Relaxed structures: Fm-3m MgO(100) on P42/mnm FeGa3(101)

6 cells of MgO(100) on 1 of FeGa3(101), with [011] along [010]; the film is strained by +4.2% and +0.6% in the plane and −1.1% along its normal. The learned potential PET-MAD placed the film on the substrate, for up to three pairs of terminations. DFT then relaxed up to 6 Å on each side of the interface, with the rest of the substrate held and the rest of the film rigid, and the same atoms of each slab alone.

The interface (20 Fe, 60 Ga, 54 Mg and 54 O atoms), relaxed in r2SCAN+rVV10:
188
Lattice="6.1677 0 0 0 8.9322 0 0 0 53.76" pbc="T T F"
Ga 2.945 5.774 6.662
Ga 4.331 8.313 6.88
Ga 5.029 3.736 7.015
Fe 3.95 1.659 7.239
Fe 5.17 6.125 7.223
Ga 0.908 5.13 8.185
Ga 2.201 0.602 8.25
Ga 2.822 3.223 8.515
Ga 0.175 7.689 8.524
Ga 5.249 1.295 9.077
Ga 4.047 5.773 9.194
Fe 0.976 0.174 10.188
Fe 2.097 4.646 10.207
Ga 0.931 2.624 10.546
Ga 2.109 7.077 10.555
Ga 3.099 0.856 10.893
Ga 6.156 5.31 10.904
Ga 4.009 3.499 11.208
Ga 5.226 7.978 11.228
Fe 5.213 1.493 11.587
Fe 4.041 5.963 11.593
Ga 0.958 0.384 12.647
Ga 2.126 4.85 12.647
Ga 0 2.959 13.128
Ga 3.084 7.425 13.128
Ga 4.042 1.068 13.609
Ga 5.21 5.534 13.609
Fe 0.966 4.421 14.66
Fe 2.118 8.887 14.66
Ga 2.126 2.39 14.995
Ga 0.958 6.856 14.995
Ga 0 0.622 15.359
Ga 3.084 5.088 15.359
Ga 5.21 3.32 15.723
Ga 4.042 7.786 15.723
Fe 4.05 1.289 16.058
Fe 5.202 5.755 16.058
Ga 2.126 0.176 17.108
Ga 0.958 4.642 17.108
Ga 3.084 2.751 17.589
Ga 0 7.217 17.589
Ga 5.21 0.86 18.07
Ga 4.042 5.326 18.07
Fe 2.118 4.214 19.121
Fe 0.966 8.68 19.121
Ga 0.958 2.183 19.456
Ga 2.126 6.649 19.456
Ga 3.084 0.415 19.82
Ga 0 4.881 19.82
Ga 4.042 3.112 20.184
Ga 5.21 7.579 20.184
Fe 5.202 1.082 20.519
Fe 4.05 5.548 20.519
Ga 2.126 4.435 21.569
Ga 0.958 8.901 21.569
Ga 0 2.544 22.051
Ga 3.084 7.01 22.051
Ga 4.042 0.653 22.532
Ga 5.21 5.119 22.532
Fe 0.967 4.002 23.559
Fe 2.126 8.48 23.608
Ga 2.131 1.977 23.954
Ga 0.939 6.465 23.981
Ga 0.01 0.191 24.291
Ga 3.088 4.67 24.262
Ga 5.197 2.906 24.608
Ga 4.02 7.359 24.638
Fe 5.2 5.343 24.947
Fe 4.058 0.862 25.019
Ga 0.977 4.228 25.923
Ga 2.129 8.716 26.132
Ga 3.291 2.344 26.591
Ga 5.867 6.769 26.669
Ga 5.226 0.402 26.984
Ga 4.232 4.772 27.086
Fe 2.199 3.94 27.838
Ga 2.11 6.356 27.766
Fe 0.791 8.303 28.102
Ga 1.19 1.764 28.221
Ga 0.141 4.688 28.569
O 0.317 7.931 30.438
Mg 4.915 0.474 30.513
Mg 1.898 0.433 30.573
O 3.359 1.933 30.63
O 0.236 1.99 30.593
Mg 1.827 3.4 30.598
Mg 4.775 3.406 30.624
O 3.3 4.92 30.625
O 0.16 4.966 30.561
Mg 1.855 6.458 30.583
Mg 4.822 6.452 30.554
O 3.398 7.907 30.627
O 1.778 6.428 32.647
Mg 0.27 7.921 32.639
O 1.806 0.457 32.657
O 4.918 0.459 32.656
Mg 3.35 1.937 32.671
Mg 0.259 1.952 32.65
O 1.777 3.451 32.664
O 4.874 3.451 32.676
Mg 0.237 4.938 32.665
Mg 3.325 4.936 32.667
O 4.902 6.431 32.65
Mg 3.373 7.92 32.662
Mg 1.801 0.466 34.729
Mg 4.898 0.467 34.729
O 0.261 1.957 34.734
O 3.344 1.954 34.732
Mg 1.794 3.446 34.729
Mg 4.883 3.446 34.732
O 0.255 4.938 34.735
O 3.337 4.941 34.73
Mg 1.796 6.428 34.727
Mg 4.889 6.428 34.728
O 0.264 7.912 34.732
O 3.348 7.911 34.73
O 1.802 0.47 36.803
O 4.886 0.47 36.803
Mg 0.26 1.959 36.803
Mg 3.344 1.959 36.803
O 1.802 3.447 36.803
O 4.886 3.447 36.803
Mg 0.26 4.936 36.803
Mg 3.344 4.936 36.803
O 1.802 6.425 36.803
O 4.886 6.425 36.803
Mg 0.26 7.913 36.803
Mg 3.344 7.913 36.803
Mg 1.802 0.47 38.872
Mg 4.886 0.47 38.872
O 0.26 1.959 38.872
O 3.344 1.959 38.872
Mg 1.802 3.447 38.872
Mg 4.886 3.447 38.872
O 0.26 4.936 38.872
O 3.344 4.936 38.872
Mg 1.802 6.425 38.872
Mg 4.886 6.425 38.872
O 0.26 7.913 38.872
O 3.344 7.913 38.872
O 1.802 0.47 40.941
O 4.886 0.47 40.941
Mg 0.26 1.959 40.941
Mg 3.344 1.959 40.941
O 1.802 3.447 40.941
O 4.886 3.447 40.941
Mg 0.26 4.936 40.941
Mg 3.344 4.936 40.941
O 1.802 6.425 40.941
O 4.886 6.425 40.941
Mg 0.26 7.913 40.941
Mg 3.344 7.913 40.941
Mg 1.798 0.469 43.013
Mg 4.882 0.469 43.013
O 0.258 1.958 42.998
O 3.342 1.958 42.998
Mg 1.798 3.447 43.013
Mg 4.882 3.447 43.013
O 0.258 4.935 42.998
O 3.342 4.935 42.998
Mg 1.798 6.424 43.013
Mg 4.882 6.424 43.013
O 0.258 7.913 42.998
O 3.342 7.913 42.998
O 1.799 0.469 45.066
O 4.883 0.469 45.066
Mg 0.258 1.959 45.084
Mg 3.342 1.959 45.084
O 1.799 3.447 45.066
O 4.883 3.447 45.066
Mg 0.258 4.937 45.084
Mg 3.342 4.937 45.084
O 1.799 6.424 45.066
O 4.883 6.424 45.066
Mg 0.258 7.914 45.084
Mg 3.342 7.914 45.084
Mg 1.8 0.47 47.144
Mg 4.883 0.47 47.144
Mg 1.8 3.447 47.144
Mg 4.883 3.447 47.144
Mg 1.8 6.425 47.144
Mg 4.883 6.425 47.144
O 0.258 1.958 47.167
O 3.342 1.958 47.167
O 0.258 4.936 47.167
O 3.342 4.936 47.167
O 0.258 7.913 47.167
O 3.342 7.913 47.167

The strained slab of Fm-3m MgO(100) alone (54 Mg and 54 O atoms), relaxed in r2SCAN+rVV10:
108
Lattice="6.1677 0 0 0 8.9322 0 0 0 30.24" pbc="T T F"
O 0.272 1.978 6.81
O 3.356 1.978 6.81
O 0.272 4.955 6.81
O 3.356 4.955 6.81
O 0.272 7.933 6.81
O 3.356 7.933 6.81
Mg 1.814 0.489 6.854
Mg 4.898 0.489 6.854
Mg 1.814 3.467 6.854
Mg 4.898 3.467 6.854
Mg 1.814 6.444 6.854
Mg 4.898 6.444 6.854
O 1.814 0.489 8.91
O 4.898 0.489 8.91
Mg 0.272 1.978 8.902
Mg 3.356 1.978 8.902
O 1.814 3.467 8.91
O 4.898 3.467 8.91
Mg 0.272 4.955 8.902
Mg 3.356 4.955 8.902
O 1.814 6.444 8.91
O 4.898 6.444 8.91
Mg 0.272 7.933 8.902
Mg 3.356 7.933 8.902
Mg 1.814 0.489 10.979
Mg 4.898 0.489 10.979
O 0.272 1.978 10.978
O 3.356 1.978 10.978
Mg 1.814 3.467 10.979
Mg 4.898 3.467 10.979
O 0.272 4.955 10.978
O 3.356 4.955 10.978
Mg 1.814 6.444 10.979
Mg 4.898 6.444 10.979
O 0.272 7.933 10.978
O 3.356 7.933 10.978
O 1.814 0.489 13.051
O 4.898 0.489 13.051
Mg 0.272 1.978 13.051
Mg 3.356 1.978 13.051
O 1.814 3.467 13.051
O 4.898 3.467 13.051
Mg 0.272 4.955 13.051
Mg 3.356 4.955 13.051
O 1.814 6.444 13.051
O 4.898 6.444 13.051
Mg 0.272 7.933 13.051
Mg 3.356 7.933 13.051
Mg 1.814 0.489 15.12
Mg 4.898 0.489 15.12
O 0.272 1.978 15.12
O 3.356 1.978 15.12
Mg 1.814 3.467 15.12
Mg 4.898 3.467 15.12
O 0.272 4.955 15.12
O 3.356 4.955 15.12
Mg 1.814 6.444 15.12
Mg 4.898 6.444 15.12
O 0.272 7.933 15.12
O 3.356 7.933 15.12
O 1.814 0.489 17.189
O 4.898 0.489 17.189
Mg 0.272 1.978 17.189
Mg 3.356 1.978 17.189
O 1.814 3.467 17.189
O 4.898 3.467 17.189
Mg 0.272 4.955 17.189
Mg 3.356 4.955 17.189
O 1.814 6.444 17.189
O 4.898 6.444 17.189
Mg 0.272 7.933 17.189
Mg 3.356 7.933 17.189
O 0.271 1.978 19.246
O 3.354 1.978 19.246
O 0.271 4.955 19.246
O 3.354 4.955 19.246
O 0.271 7.932 19.246
O 3.354 7.932 19.246
Mg 1.811 0.489 19.261
Mg 4.895 0.489 19.261
Mg 1.811 3.466 19.261
Mg 4.895 3.466 19.261
Mg 1.811 6.444 19.261
Mg 4.895 6.444 19.261
O 1.812 0.489 21.314
O 4.895 0.489 21.314
Mg 0.271 1.979 21.332
Mg 3.355 1.979 21.332
O 1.812 3.466 21.314
O 4.895 3.466 21.314
Mg 0.271 4.956 21.332
Mg 3.355 4.956 21.332
O 1.812 6.444 21.314
O 4.895 6.444 21.314
Mg 0.271 7.934 21.332
Mg 3.355 7.934 21.332
Mg 1.812 0.489 23.393
Mg 4.896 0.489 23.393
O 0.271 1.978 23.415
O 3.355 1.978 23.415
Mg 1.812 3.467 23.393
Mg 4.896 3.467 23.393
O 0.271 4.955 23.415
O 3.355 4.955 23.415
Mg 1.812 6.444 23.393
Mg 4.896 6.444 23.393
O 0.271 7.933 23.415
O 3.355 7.933 23.415

The interface (20 Fe, 60 Ga, 54 Mg and 54 O atoms), relaxed in r2SCAN+rVV10:
188
Lattice="6.1677 0 0 0 8.9322 0 0 0 56" pbc="T T F"
Ga 0.41 5.141 7.464
Ga 2.869 2.902 7.683
Ga 4.122 5.48 8.095
Fe 2.047 4.749 9.028
Fe 0.893 0.374 9.336
Ga 0.744 2.756 9.325
Ga 2.091 7.236 9.302
Ga 3.16 0.93 9.484
Ga 0.026 5.476 10.04
Ga 5.147 8.011 10.004
Ga 4.041 3.53 10.175
Fe 5.256 1.493 10.467
Fe 4.001 5.986 10.489
Ga 1.009 0.386 11.598
Ga 2.151 4.838 11.562
Ga 6.135 2.969 12.047
Ga 3.062 7.458 11.994
Ga 4.039 1.075 12.474
Ga 5.172 5.582 12.535
Fe 0.966 4.421 13.57
Fe 2.118 8.887 13.57
Ga 2.126 2.39 13.905
Ga 0.958 6.856 13.905
Ga 0 0.622 14.268
Ga 3.084 5.088 14.268
Ga 5.21 3.32 14.632
Ga 4.042 7.786 14.632
Fe 4.05 1.289 14.967
Fe 5.202 5.755 14.967
Ga 2.126 0.176 16.018
Ga 0.958 4.642 16.018
Ga 3.084 2.751 16.499
Ga 0 7.217 16.499
Ga 5.21 0.86 16.98
Ga 4.042 5.326 16.98
Fe 2.118 4.214 18.031
Fe 0.966 8.68 18.031
Ga 0.958 2.183 18.366
Ga 2.126 6.649 18.366
Ga 3.084 0.415 18.73
Ga 0 4.881 18.73
Ga 4.042 3.112 19.094
Ga 5.21 7.579 19.094
Fe 5.202 1.082 19.429
Fe 4.05 5.548 19.429
Ga 2.126 4.435 20.479
Ga 0.958 8.901 20.479
Ga 0 2.544 20.96
Ga 3.084 7.01 20.96
Ga 4.042 0.653 21.442
Ga 5.21 5.119 21.442
Fe 0.966 4.006 22.492
Fe 2.118 8.472 22.492
Ga 2.126 1.976 22.827
Ga 0.958 6.442 22.827
Ga 0 0.207 23.191
Ga 3.084 4.673 23.191
Ga 5.21 2.905 23.555
Ga 4.042 7.371 23.555
Fe 4.05 0.875 23.89
Fe 5.202 5.341 23.89
Ga 1.005 4.198 24.898
Ga 2.122 8.67 25.003
Ga 3.088 2.329 25.395
Ga 0.022 6.738 25.526
Ga 5.147 0.422 25.849
Ga 4.023 4.902 25.899
Fe 2.146 3.751 26.916
Fe 0.845 8.286 27.092
Ga 1.118 1.746 27.445
Ga 0.003 4.347 27.379
Ga 2.23 6.265 27.422
Ga 3.065 8.752 27.95
Fe 5.348 0.413 28.136
Ga 3.933 2.52 28.073
Fe 4.141 4.941 28.338
Ga 5.2 6.997 28.46
Ga 2.096 4.519 29.369
Ga 5.834 1.926 29.816
Ga 5.815 4.552 29.961
Mg 4.103 0.099 31.919
O 5.633 1.618 31.915
Mg 4.082 6.131 31.929
Mg 1.067 0.086 31.966
O 2.573 1.617 31.988
Mg 1.12 3.11 32.011
Mg 4.028 3.121 32.01
O 5.632 4.62 31.976
Mg 1.084 6.139 31.978
O 2.583 7.585 31.983
O 5.674 7.574 31.986
O 2.583 4.6 32.062
O 1.032 0.145 34.05
O 4.128 0.143 34.047
Mg 5.659 7.58 34.04
Mg 2.582 1.607 34.056
Mg 5.657 1.618 34.058
O 1.018 3.11 34.054
O 4.134 3.109 34.059
Mg 2.583 4.622 34.083
Mg 5.658 4.616 34.067
O 1.035 6.092 34.062
O 4.126 6.095 34.06
Mg 2.592 7.584 34.056
Mg 1.037 0.138 36.127
Mg 4.127 0.139 36.128
O 2.581 1.628 36.128
O 5.664 1.627 36.132
Mg 1.036 3.114 36.129
Mg 4.125 3.114 36.132
O 2.581 4.604 36.134
O 5.665 4.606 36.133
Mg 1.037 6.1 36.13
Mg 4.127 6.1 36.131
O 2.582 7.586 36.129
O 5.666 7.585 36.13
O 1.041 0.141 38.203
O 4.125 0.141 38.203
Mg 2.583 1.63 38.203
Mg 5.667 1.63 38.203
O 1.041 3.119 38.203
O 4.125 3.119 38.203
Mg 2.583 4.607 38.203
Mg 5.667 4.607 38.203
O 1.041 6.096 38.203
O 4.125 6.096 38.203
Mg 2.583 7.585 38.203
Mg 5.667 7.585 38.203
Mg 1.041 0.141 40.272
Mg 4.125 0.141 40.272
O 2.583 1.63 40.272
O 5.667 1.63 40.272
Mg 1.041 3.119 40.272
Mg 4.125 3.119 40.272
O 2.583 4.607 40.272
O 5.667 4.607 40.272
Mg 1.041 6.096 40.272
Mg 4.125 6.096 40.272
O 2.583 7.585 40.272
O 5.667 7.585 40.272
O 1.041 0.141 42.341
O 4.125 0.141 42.341
Mg 2.583 1.63 42.341
Mg 5.667 1.63 42.341
O 1.041 3.119 42.341
O 4.125 3.119 42.341
Mg 2.583 4.607 42.341
Mg 5.667 4.607 42.341
O 1.041 6.096 42.341
O 4.125 6.096 42.341
Mg 2.583 7.585 42.341
Mg 5.667 7.585 42.341
Mg 1.038 0.141 44.413
Mg 4.122 0.141 44.413
O 2.581 1.629 44.398
O 5.665 1.629 44.398
Mg 1.038 3.118 44.413
Mg 4.122 3.118 44.413
O 2.581 4.607 44.398
O 5.665 4.607 44.398
Mg 1.038 6.096 44.413
Mg 4.122 6.096 44.413
O 2.581 7.584 44.398
O 5.665 7.584 44.398
O 1.038 0.141 46.466
O 4.122 0.141 46.466
Mg 2.582 1.63 46.483
Mg 5.665 1.63 46.483
O 1.038 3.118 46.466
O 4.122 3.118 46.466
Mg 2.582 4.608 46.483
Mg 5.665 4.608 46.483
O 1.038 6.095 46.466
O 4.122 6.095 46.466
Mg 2.582 7.585 46.483
Mg 5.665 7.585 46.483
Mg 1.039 0.141 48.544
Mg 4.123 0.141 48.544
Mg 1.039 3.118 48.544
Mg 4.123 3.118 48.544
Mg 1.039 6.096 48.544
Mg 4.123 6.096 48.544
O 2.582 1.63 48.566
O 5.665 1.63 48.566
O 2.582 4.607 48.566
O 5.665 4.607 48.566
O 2.582 7.584 48.566
O 5.665 7.584 48.566

The interface (20 Fe, 60 Ga, 54 Mg and 54 O atoms), relaxed in r2SCAN+rVV10:
188
Lattice="6.1677 0 0 0 8.9322 0 0 0 56" pbc="T T F"
Ga 3.166 2.807 7.6
Ga 5.2 1.159 7.747
Ga 3.972 5.5 7.821
Fe 2.162 4.585 8.918
Fe 0.869 0.269 8.994
Ga 0.863 2.662 9.134
Ga 2.048 7.112 9.094
Ga 6.16 5.362 9.277
Ga 3.056 0.81 9.567
Ga 5.235 7.924 9.834
Ga 4.065 3.527 10.09
Fe 5.197 1.483 10.309
Fe 4.041 5.962 10.251
Ga 2.053 4.872 11.294
Ga 0.935 0.353 11.365
Ga 0.002 2.959 11.811
Ga 3.085 7.429 11.775
Ga 5.233 5.558 12.236
Ga 4.026 1.07 12.285
Fe 0.966 4.421 13.34
Fe 2.118 8.887 13.34
Ga 2.126 2.39 13.675
Ga 0.958 6.856 13.675
Ga 0 0.622 14.039
Ga 3.084 5.088 14.039
Ga 5.21 3.32 14.403
Ga 4.042 7.786 14.403
Fe 4.05 1.289 14.738
Fe 5.202 5.755 14.738
Ga 2.126 0.176 15.788
Ga 0.958 4.642 15.788
Ga 3.084 2.751 16.27
Ga 0 7.217 16.27
Ga 5.21 0.86 16.751
Ga 4.042 5.326 16.751
Fe 2.118 4.214 17.801
Fe 0.966 8.68 17.801
Ga 0.958 2.183 18.136
Ga 2.126 6.649 18.136
Ga 3.084 0.415 18.5
Ga 0 4.881 18.5
Ga 4.042 3.112 18.864
Ga 5.21 7.579 18.864
Fe 5.202 1.082 19.199
Fe 4.05 5.548 19.199
Ga 2.126 4.435 20.25
Ga 0.958 8.901 20.25
Ga 0 2.544 20.731
Ga 3.084 7.01 20.731
Ga 4.042 0.653 21.212
Ga 5.21 5.119 21.212
Fe 0.966 4.006 22.263
Fe 2.118 8.472 22.263
Ga 2.126 1.976 22.597
Ga 0.958 6.442 22.597
Ga 0 0.207 22.961
Ga 3.084 4.673 22.961
Ga 5.21 2.905 23.325
Ga 4.042 7.371 23.325
Fe 4.05 0.875 23.66
Fe 5.202 5.341 23.66
Ga 0.945 4.215 24.728
Ga 2.123 8.66 24.739
Ga 6.159 6.802 25.22
Ga 3.047 2.251 25.275
Ga 4.107 4.881 25.571
Ga 5.116 0.371 25.717
Fe 0.963 8.221 26.748
Fe 2.175 3.865 26.793
Ga 0.932 1.743 27.003
Ga 2.115 6.31 27.145
Ga 6.099 4.423 27.57
Ga 3.079 8.82 27.765
Fe 3.824 4.816 27.853
Ga 5.124 7.041 27.974
Fe 5.242 0.593 28.066
Ga 4.114 2.517 28.102
Ga 1.967 3.72 29.203
Ga 0.978 8.599 29.178
Ga 0.099 1.934 29.832
O 6.033 1.933 31.786
Mg 1.553 0.342 31.927
Mg 4.493 0.363 31.926
O 3.007 1.91 31.978
Mg 1.484 3.449 31.988
Mg 4.473 3.455 31.974
O 2.988 4.9 31.984
O 6.069 4.886 31.98
Mg 1.453 6.372 31.982
Mg 4.548 6.371 31.96
O 3.025 7.829 31.998
O 6.081 7.848 31.972
O 1.444 0.434 34.015
O 4.56 0.434 34.024
Mg 3 1.903 34.027
Mg 6.078 1.904 34.043
O 1.436 3.384 34.034
O 4.548 3.388 34.035
Mg 6.074 4.894 34.04
Mg 3.01 7.852 34.045
Mg 6.083 7.865 34.029
Mg 2.997 4.902 34.053
O 1.457 6.374 34.057
O 4.541 6.372 34.059
Mg 1.456 0.425 36.107
Mg 4.543 0.425 36.109
O 2.998 1.911 36.106
O 6.082 1.911 36.113
Mg 1.453 3.399 36.111
Mg 4.54 3.399 36.111
O 2.997 4.885 36.114
O 6.082 4.887 36.116
Mg 1.453 6.38 36.114
Mg 4.545 6.379 36.115
O 3 7.874 36.11
O 6.084 7.872 36.112
O 1.457 0.427 38.184
O 4.541 0.427 38.184
Mg 2.999 1.916 38.184
Mg 6.083 1.916 38.184
O 1.457 3.404 38.184
O 4.541 3.404 38.184
Mg 2.999 4.893 38.184
Mg 6.083 4.893 38.184
O 1.457 6.382 38.184
O 4.541 6.382 38.184
Mg 2.999 7.87 38.184
Mg 6.083 7.87 38.184
Mg 1.457 0.427 40.253
Mg 4.541 0.427 40.253
O 2.999 1.916 40.253
O 6.083 1.916 40.253
Mg 1.457 3.404 40.253
Mg 4.541 3.404 40.253
O 2.999 4.893 40.253
O 6.083 4.893 40.253
Mg 1.457 6.382 40.253
Mg 4.541 6.382 40.253
O 2.999 7.87 40.253
O 6.083 7.87 40.253
O 1.457 0.427 42.323
O 4.541 0.427 42.323
Mg 2.999 1.916 42.323
Mg 6.083 1.916 42.323
O 1.457 3.404 42.323
O 4.541 3.404 42.323
Mg 2.999 4.893 42.323
Mg 6.083 4.893 42.323
O 1.457 6.382 42.323
O 4.541 6.382 42.323
Mg 2.999 7.87 42.323
Mg 6.083 7.87 42.323
Mg 1.454 0.427 44.394
Mg 4.537 0.427 44.394
O 2.997 1.915 44.379
O 6.081 1.915 44.379
Mg 1.454 3.404 44.394
Mg 4.537 3.404 44.394
O 2.997 4.892 44.379
O 6.081 4.892 44.379
Mg 1.454 6.381 44.394
Mg 4.537 6.381 44.394
O 2.997 7.87 44.379
O 6.081 7.87 44.379
O 1.454 0.426 46.447
O 4.538 0.426 46.447
O 1.454 3.404 46.447
O 4.538 3.404 46.447
O 1.454 6.381 46.447
O 4.538 6.381 46.447
Mg 2.997 1.916 46.465
Mg 6.081 1.916 46.465
Mg 2.997 4.894 46.465
Mg 6.081 4.894 46.465
Mg 2.997 7.871 46.465
Mg 6.081 7.871 46.465
Mg 1.455 0.427 48.526
Mg 4.539 0.427 48.526
O 2.997 1.915 48.548
O 6.081 1.915 48.548
Mg 1.455 3.404 48.526
Mg 4.539 3.404 48.526
O 2.997 4.893 48.548
O 6.081 4.893 48.548
Mg 1.455 6.382 48.526
Mg 4.539 6.382 48.526
O 2.997 7.87 48.548
O 6.081 7.87 48.548
